Relaxed point defects in Cd3V2O8 (Pmc21)

Each is one defect in a periodic cell, named by the atoms that it adds and removes. Nearby atoms may have rearranged, and its site needn't be the most stable one. Unless it was free, the lattice is the bulk crystal's, which may come from another functional.

V in place of one O atom (Cd24O63V17, charge -2, atomic moments summing to 2.7 μB), relaxed in r2SCAN:
104
Lattice="-6.904 0 9.8478 -6.904 0 -9.8478 -6.904 -10.7104 0" pbc="T T T"
V -6.908 -1.391 -8.125
O -10.317 -3.691 -7.836
O -12.19 -5.972 -7.743
O -8.123 -0.673 -7.151
Cd -8.632 -3.982 -6.45
Cd -12.249 -9.54 -6.273
O -11.861 -7.516 -5.269
O -10.26 -5.203 -5.257
V -8.698 -0.16 -5.323
O -8.995 -7.704 -5.215
O -6.843 -4.438 -5.073
Cd -13.946 -6.75 -4.988
O -8.847 -2.211 -4.989
O -11.786 -2.649 -4.841
Cd -6.225 -1.108 -4.753
V -10.387 -6.817 -4.705
V -10.41 -1.763 -4.316
O -15.256 -10.305 -3.557
V -13.769 -9.315 -3.58
V -6.923 -3.948 -3.33
V -13.821 -3.995 -3.205
O -10.411 -6.906 -2.982
O -3.371 -1.603 -2.974
O -12.459 -10.159 -2.912
O -13.902 -7.636 -2.876
O -6.995 -7.568 -2.823
O -6.76 -2.269 -2.843
O -8.319 -4.602 -2.686
O -10.331 -1.698 -2.629
O -5.663 -4.714 -2.55
O -8.219 -10.008 -2.379
O -12.593 -4.705 -2.302
Cd -15.594 -6.688 -1.557
Cd -12.098 -6.747 -1.571
Cd -8.737 -6.491 -1.563
Cd -5.081 -1.182 -1.559
Cd -5.16 -6.463 -1.394
Cd -12.077 -1.171 -1.358
Cd -8.629 -0.82 -1.361
O -10.388 -5.434 -0.383
O -4.701 -3.195 -0.434
O -3.406 -0.148 -0.351
Cd -7.046 -9.312 -0.277
O -11.924 -8.575 -0.341
O -18.881 -8.325 -0.307
O -8.907 -2.997 -0.331
O -17.446 -10.703 -0.2
Cd -14.025 -9.58 -0.215
O -9.05 -8.329 -0.246
O -17.136 -5.552 -0.186
Cd -6.839 -3.692 -0.185
O -15.675 -3.162 -0.236
O -11.785 -3.014 -0.151
O -16.028 -8.334 -0.115
O -13.859 -6.3 -0.069
O -7.029 -5.955 -0.076
Cd -13.685 -4.097 -0.101
O -13.924 -0.801 0.016
V -10.446 -9.253 0.215
V -10.302 -3.839 0.229
V -3.335 -3.923 0.289
O -6.374 -1.246 0.286
V -17.476 -9.097 0.382
V -6.713 -6.611 1.563
V -13.731 -6.8 1.66
O -6.741 -8.363 1.77
O -10.48 -9.234 1.948
O -10.228 -3.888 1.949
V -6.864 -1.486 1.913
O -13.79 -3.149 2.032
O -17.525 -9.05 2.11
O -13.795 -8.521 2.056
O -8.305 -0.643 2.102
O -12.298 -6.143 2.207
O -6.934 -3.246 2.191
O -12.407 -0.768 2.317
O -14.919 -6.03 2.577
O -7.923 -6.145 2.693
Cd -8.597 -8.686 2.97
O -5.736 -0.806 3.009
Cd -15.655 -9.494 3.253
Cd -12.017 -4.154 3.258
Cd -5.106 -4.168 3.395
Cd -12.063 -9.406 3.463
Cd -8.66 -4.146 3.475
O -17.151 -10.636 4.611
O -10.425 -5.129 4.641
O -11.467 -2.41 4.551
O -11.976 -7.549 4.705
O -8.612 -2.24 4.674
O -9.148 -7.54 4.832
Cd -13.983 -6.659 4.823
O -3.669 -0.121 4.807
O -13.937 -9.765 4.896
O -6.844 -4.561 4.94
Cd -6.659 -1.26 5.049
V -10.117 -1.529 5.159
V -10.553 -6.707 5.292
V -13.865 -9.289 6.61
O -10.486 -6.785 7.003
O -6.885 -2.254 7.099
O -12.501 -10.028 7.258
O -8.3 -4.669 7.273
Cd -8.671 -1.342 8.337

V in place of one Cd atom (Cd23O64V17, charge +3), loosely relaxed in r2SCAN:
104
Lattice="-6.904 0 9.8478 -6.904 0 -9.8478 -6.904 -10.7104 0" pbc="T T T"
V -6.889 -1.293 -8.097
O -10.292 -3.76 -7.844
O -13.345 -8.548 -7.678
O -12.158 -5.965 -7.633
O -8.246 -0.704 -7.368
O -5.638 -0.303 -7.275
V -11.934 -9.493 -6.479
Cd -8.693 -4.094 -6.396
O -11.865 -7.885 -5.496
O -10.84 -10.395 -5.388
O -8.941 -7.727 -5.261
O -10.433 -5.386 -5.293
O -13.598 -9.832 -5.107
O -8.901 -2.281 -5.116
Cd -13.879 -6.687 -5.019
O -6.891 -4.466 -4.97
Cd -6.939 -1.342 -4.899
V -10.419 -6.987 -4.786
V -10.361 -1.472 -4.63
V -13.772 -9.33 -3.328
V -13.784 -3.978 -3.258
V -6.831 -3.992 -3.224
O -10.449 -7.043 -3.087
O -3.561 -1.465 -3.056
O -13.775 -7.601 -2.925
O -7.057 -7.606 -2.874
O -10.388 -1.469 -2.912
O -8.533 -10.04 -2.761
O -6.859 -2.25 -2.819
O -15.162 -10.047 -2.746
O -5.444 -4.654 -2.596
O -15.062 -4.726 -2.496
O -12.426 -4.632 -2.549
O -12.563 -10.036 -2.417
O -8.079 -4.722 -2.377
Cd -8.669 -1.225 -1.556
Cd -15.598 -6.669 -1.49
Cd -8.745 -6.688 -1.544
Cd -12.016 -6.567 -1.54
Cd -12.086 -1.332 -1.547
Cd -5.131 -1.329 -1.456
O -10.311 -5.49 -0.368
O -8.795 -8.531 -0.254
O -18.577 -8.385 -0.263
O -11.683 -8.394 -0.287
O -8.957 -3.034 -0.278
O -3.46 -0.169 -0.328
O -4.954 -3.188 -0.222
O -11.848 -3.112 -0.229
O -10.451 -0.127 -0.239
Cd -13.651 -9.351 -0.143
Cd -6.777 -9.34 -0.11
O -15.764 -8.566 -0.124
O -13.831 -6.222 -0.071
Cd -6.999 -4.052 -0.072
Cd -13.864 -3.978 -0.092
O -6.867 -6.306 0.001
O -13.833 -0.871 0.046
O -6.917 -0.85 -0.044
V -10.368 -3.892 0.247
V -17.259 -9.272 0.336
V -10.286 -9.27 0.251
V -3.449 -3.895 0.284
V -6.595 -6.782 1.716
V -13.663 -6.717 1.66
V -7.136 -1.337 1.675
O -10.306 -9.239 1.968
O -13.684 -8.469 2.022
O -10.316 -3.873 1.966
O -7.076 -3.073 2.058
O -13.719 -2.986 2.109
O -17.549 -9.158 2.179
O -12.26 -6.044 2.226
O -8.55 -0.574 2.191
O -14.879 -6.026 2.596
O -5.931 -0.659 2.626
O -7.84 -6.163 2.672
Cd -15.409 -9.388 3.248
Cd -5.151 -4.024 3.33
Cd -11.975 -9.421 3.415
Cd -11.975 -4.196 3.428
Cd -8.684 -4.117 3.412
Cd -8.687 -9.472 3.462
O -10.373 -10.587 4.613
O -11.814 -2.247 4.551
O -8.986 -2.023 4.559
O -8.957 -7.698 4.702
O -11.846 -7.545 4.659
O -10.277 -5.217 4.66
O -4.88 -2.306 4.699
O -6.896 -4.447 4.838
O -13.781 -9.815 4.887
Cd -13.873 -6.693 4.86
Cd -6.856 -1.332 4.856
V -10.462 -1.375 5.112
V -10.37 -6.836 5.22
V -14.005 -9.341 6.609
O -10.358 -6.937 6.939
O -6.961 -2.228 6.989
O -12.833 -10.042 7.621
Cd -12.014 -6.541 8.338
Cd -8.717 -1.236 8.272
O -8.942 -3.061 9.539
O -10.292 -5.513 9.602

V in place of one Cd atom (Cd23O64V17, charge +2, atomic moments summing to 0.9 μB), relaxed in r2SCAN:
104
Lattice="-6.904 0 9.8478 -6.904 0 -9.8478 -6.904 -10.7104 0" pbc="T T T"
V -6.872 -1.289 -8.098
O -10.3 -3.764 -7.852
O -13.422 -8.522 -7.697
O -12.183 -5.975 -7.633
O -8.235 -0.71 -7.359
O -5.618 -0.351 -7.301
V -11.979 -9.473 -6.457
Cd -8.693 -4.078 -6.405
O -11.868 -7.863 -5.467
O -10.698 -10.433 -5.405
O -10.43 -5.367 -5.293
O -8.949 -7.71 -5.243
O -13.59 -9.842 -5.081
O -8.9 -2.273 -5.118
Cd -13.878 -6.688 -5.039
O -6.901 -4.471 -4.973
Cd -6.917 -1.355 -4.939
V -10.423 -6.97 -4.776
V -10.359 -1.466 -4.63
V -13.781 -9.328 -3.316
V -13.769 -3.977 -3.244
V -6.824 -3.989 -3.231
O -10.45 -7.022 -3.073
O -3.537 -1.426 -3.06
O -13.784 -7.593 -2.93
O -7.043 -7.593 -2.887
O -10.388 -1.475 -2.911
O -6.86 -2.249 -2.835
O -15.177 -10.037 -2.741
O -8.515 -10.012 -2.714
O -5.43 -4.648 -2.612
O -15.042 -4.724 -2.466
O -12.407 -4.632 -2.544
O -12.579 -10.017 -2.384
O -8.063 -4.718 -2.366
Cd -8.744 -6.691 -1.552
Cd -15.599 -6.678 -1.487
Cd -12.028 -6.576 -1.533
Cd -12.074 -1.309 -1.524
Cd -5.12 -1.324 -1.491
Cd -8.68 -1.201 -1.538
O -10.315 -5.493 -0.371
O -18.59 -8.375 -0.284
O -11.703 -8.394 -0.265
O -8.962 -3.033 -0.287
O -3.465 -0.161 -0.313
O -8.808 -8.523 -0.243
O -4.957 -3.178 -0.236
O -11.852 -3.116 -0.231
O -10.445 -0.12 -0.24
Cd -13.675 -9.36 -0.11
Cd -6.777 -9.333 -0.104
O -15.763 -8.545 -0.129
O -13.833 -6.221 -0.058
Cd -7.003 -4.052 -0.087
Cd -13.871 -3.978 -0.076
O -6.897 -0.865 -0.061
O -6.886 -6.296 -0.017
O -13.834 -0.861 0.036
V -10.37 -3.894 0.239
V -17.266 -9.253 0.342
V -10.297 -9.265 0.267
V -3.458 -3.891 0.276
V -6.634 -6.77 1.704
V -13.688 -6.731 1.672
V -7.08 -1.367 1.664
O -10.319 -9.23 1.984
O -10.314 -3.882 1.957
O -17.503 -9.171 2.134
O -13.729 -8.475 2.054
O -7.031 -3.106 2.05
O -13.713 -2.998 2.108
O -8.491 -0.644 2.193
O -12.285 -6.064 2.255
O -14.902 -6.02 2.597
O -5.874 -0.676 2.607
O -7.872 -6.129 2.659
Cd -15.528 -9.454 3.29
Cd -5.149 -4.038 3.336
Cd -8.669 -9.469 3.443
Cd -12.001 -9.428 3.419
Cd -11.982 -4.18 3.413
Cd -8.683 -4.091 3.42
O -10.372 -10.581 4.618
O -10.286 -5.229 4.644
O -11.804 -2.263 4.569
O -8.956 -2.068 4.567
O -8.955 -7.704 4.699
O -11.848 -7.562 4.668
O -4.877 -2.303 4.696
Cd -13.876 -6.7 4.83
Cd -6.863 -1.343 4.844
O -13.815 -9.826 4.881
O -6.891 -4.452 4.855
V -10.439 -1.368 5.092
V -10.37 -6.842 5.215
V -13.998 -9.333 6.605
O -10.354 -6.925 6.932
O -6.943 -2.23 6.998
O -12.809 -10.032 7.59
Cd -12.027 -6.548 8.323
Cd -8.715 -1.23 8.271
O -8.949 -3.056 9.539
O -10.302 -5.507 9.589
